Relaxed structures: P42/mnm SnO2(101) on Pnma PbCl2(101)

2 cells of SnO2(101) on 1 of PbCl2(101), with [010] along [010]; the film is strained by +2.9% and −4.8% in the plane and +0.9% along its normal. The learned potential PET-MAD placed the film on the substrate, for up to three pairs of terminations. DFT then relaxed up to 6 Å on each side of the interface, with the rest of the substrate held and the rest of the film rigid, and the same atoms of each slab alone.

The interface (32 Cl, 56 O, 16 Pb and 28 Sn atoms), relaxed in r2SCAN+rVV10:
132
Lattice="4.524 0 0 0 11.8001 0 0 0 56" pbc="T T F"
Cl 1.132 4.398 7.07
Cl 1.126 11.04 7.689
Pb 3.372 9.362 7.926
Cl 3.39 1.83 8.694
Pb 3.388 4.557 8.715
Cl 1.131 7.586 8.85
Pb 1.123 1.069 10.439
Cl 3.391 10.049 10.472
Cl 1.13 3.827 10.809
Cl 3.39 6.485 11.32
Pb 1.124 8.144 11.695
Cl 3.389 1.556 12.24
Cl 1.131 10.92 12.986
Pb 3.393 4.287 13.555
Cl 1.131 6.062 13.857
Cl 3.393 8.683 14.431
Cl 1.131 2.573 14.682
Pb 3.393 11.532 14.679
Cl 3.393 5.036 16.315
Pb 1.131 7.878 16.318
Cl 1.131 10.727 16.566
Cl 3.393 1.548 17.14
Pb 1.131 3.323 17.442
Cl 3.393 8.49 18.011
Cl 1.131 6.067 18.792
Pb 3.393 11.235 19.361
Cl 1.131 1.209 19.663
Cl 3.393 3.83 20.237
Pb 3.393 6.68 20.485
Cl 1.131 9.521 20.488
Cl 3.393 0.184 22.121
Pb 1.131 3.025 22.124
Cl 1.131 5.875 22.372
Cl 3.393 8.496 22.946
Pb 1.131 10.27 23.248
Cl 3.393 3.638 23.817
Cl 1.145 1.168 24.447
Pb 3.303 6.383 25.036
Cl 1.095 8.074 25.653
Cl 3.39 10.754 26.148
Cl 1.154 4.627 26.241
Pb 3.434 1.738 26.256
Cl 1.175 1.157 27.858
Pb 1.354 10.191 28.388
Cl 3.23 7.533 28.667
Pb 0.814 5.584 29.028
Cl 3.578 3.372 29.485
Cl 3.456 11.484 29.617
O 1.354 10.034 30.946
O 1.045 1.294 31.023
O 1.343 4.386 31.031
O 0.934 7.093 31.041
Sn 0.144 2.868 31.783
Sn 2.226 11.724 31.819
Sn 0.188 8.755 31.925
Sn 2.197 5.839 32.049
O 3.272 1.606 32.673
O 3.657 4.583 32.689
O 3.212 7.544 32.679
O 3.631 10.42 32.675
O 1.409 0.077 33.718
O 0.996 3.089 33.682
O 1.356 6.048 33.836
O 0.982 8.956 33.768
Sn 2.314 1.758 34.51
Sn 0.026 10.638 34.537
Sn 0.026 4.675 34.565
Sn 2.347 7.687 34.593
O 3.642 0.47 35.39
O 3.226 3.395 35.393
O 3.637 6.346 35.402
O 3.256 9.319 35.411
O 1.375 1.892 36.389
O 0.972 4.841 36.39
O 1.375 7.792 36.389
O 0.972 10.741 36.39
Sn 0.044 0.599 37.233
Sn 2.305 3.549 37.232
Sn 0.044 6.499 37.233
Sn 2.305 9.449 37.232
O 3.637 2.257 38.076
O 3.234 5.208 38.074
O 3.637 8.158 38.076
O 3.234 11.109 38.074
O 0.972 0.786 39.07
O 1.375 3.736 39.069
O 0.972 6.686 39.07
O 1.375 9.636 39.069
Sn 0.044 2.444 39.913
Sn 2.305 5.393 39.913
Sn 0.044 8.344 39.913
Sn 2.305 11.293 39.913
O 3.234 1.153 40.755
O 3.637 4.102 40.756
O 3.234 7.053 40.755
O 3.637 10.002 40.756
O 0.972 2.63 41.751
O 1.375 5.581 41.75
O 0.972 8.53 41.751
O 1.375 11.481 41.75
Sn 2.305 1.338 42.593
Sn 0.044 4.288 42.594
Sn 2.305 7.238 42.593
Sn 0.044 10.188 42.594
O 3.637 0.047 43.437
O 3.234 2.998 43.435
O 3.637 5.947 43.437
O 3.234 8.898 43.435
O 1.377 1.481 44.425
O 0.972 4.43 44.425
O 1.377 7.381 44.425
O 0.972 10.33 44.425
Sn 0.079 0.173 45.278
Sn 2.271 3.124 45.277
Sn 0.079 6.073 45.278
Sn 2.271 9.025 45.277
O 3.644 1.83 46.042
O 3.228 4.782 46.041
O 3.644 7.73 46.042
O 3.228 10.682 46.041
O 0.94 0.308 47.183
O 1.409 3.262 47.182
O 0.94 6.208 47.183
O 1.409 9.162 47.182
Sn 4.377 2.045 47.923
Sn 2.499 4.996 47.923
Sn 4.377 7.945 47.923
Sn 2.499 10.896 47.923
O 3.173 0.729 48.831
O 3.699 3.677 48.833
O 3.173 6.629 48.831
O 3.699 9.577 48.833

The strained slab of P42/mnm SnO2(101) alone (56 O and 28 Sn atoms), relaxed in r2SCAN+rVV10:
84
Lattice="4.524 0 0 0 11.8001 0 0 0 32" pbc="T T F"
O 0.918 1.198 7.092
O 1.443 4.149 7.092
O 0.917 7.098 7.091
O 1.444 10.048 7.091
Sn 0.239 2.833 7.993
Sn 2.121 5.783 7.993
Sn 0.239 8.733 7.993
Sn 2.121 11.682 7.993
O 3.204 1.618 8.729
O 3.68 4.569 8.73
O 3.205 7.519 8.73
O 3.679 10.468 8.73
O 1.389 0.088 9.867
O 0.972 3.038 9.867
O 1.389 5.988 9.867
O 0.972 8.938 9.867
Sn 2.345 1.748 10.637
Sn 0.015 4.698 10.638
Sn 2.345 7.648 10.637
Sn 0.015 10.598 10.638
O 3.645 0.446 11.485
O 3.239 3.396 11.485
O 3.645 6.346 11.485
O 3.239 9.296 11.485
O 1.381 1.875 12.476
O 0.978 4.824 12.476
O 1.381 7.775 12.476
O 0.978 10.724 12.476
Sn 0.05 0.582 13.32
Sn 2.311 3.532 13.319
Sn 0.05 6.482 13.32
Sn 2.311 9.432 13.319
O 3.643 2.241 14.163
O 3.24 5.192 14.161
O 3.643 8.141 14.163
O 3.24 11.092 14.161
O 0.978 0.769 15.157
O 1.381 3.72 15.156
O 0.978 6.669 15.157
O 1.381 9.62 15.156
Sn 0.05 2.427 16
Sn 2.311 5.377 16
Sn 0.05 8.327 16
Sn 2.311 11.277 16
O 3.24 1.136 16.842
O 3.643 4.085 16.843
O 3.24 7.036 16.842
O 3.643 9.985 16.843
O 0.978 2.613 17.838
O 1.381 5.564 17.837
O 0.978 8.514 17.838
O 1.381 11.464 17.837
Sn 2.311 1.321 18.68
Sn 0.05 4.271 18.681
Sn 2.311 7.221 18.68
Sn 0.05 10.171 18.681
O 3.643 0.03 19.524
O 3.24 2.981 19.523
O 3.643 5.93 19.524
O 3.24 8.881 19.523
O 1.382 1.464 20.512
O 0.978 4.413 20.512
O 1.382 7.364 20.512
O 0.978 10.313 20.512
Sn 0.085 0.157 21.365
Sn 2.277 3.108 21.364
Sn 0.085 6.057 21.365
Sn 2.277 9.008 21.364
O 3.65 1.813 22.129
O 3.234 4.765 22.128
O 3.65 7.713 22.129
O 3.234 10.665 22.128
O 0.946 0.291 23.27
O 1.415 3.245 23.269
O 0.946 6.191 23.27
O 1.415 9.145 23.269
Sn 4.383 2.028 24.01
Sn 2.505 4.979 24.01
Sn 4.383 7.928 24.01
Sn 2.505 10.879 24.01
O 3.179 0.713 24.918
O 3.705 3.66 24.919
O 3.179 6.613 24.918
O 3.705 9.561 24.919
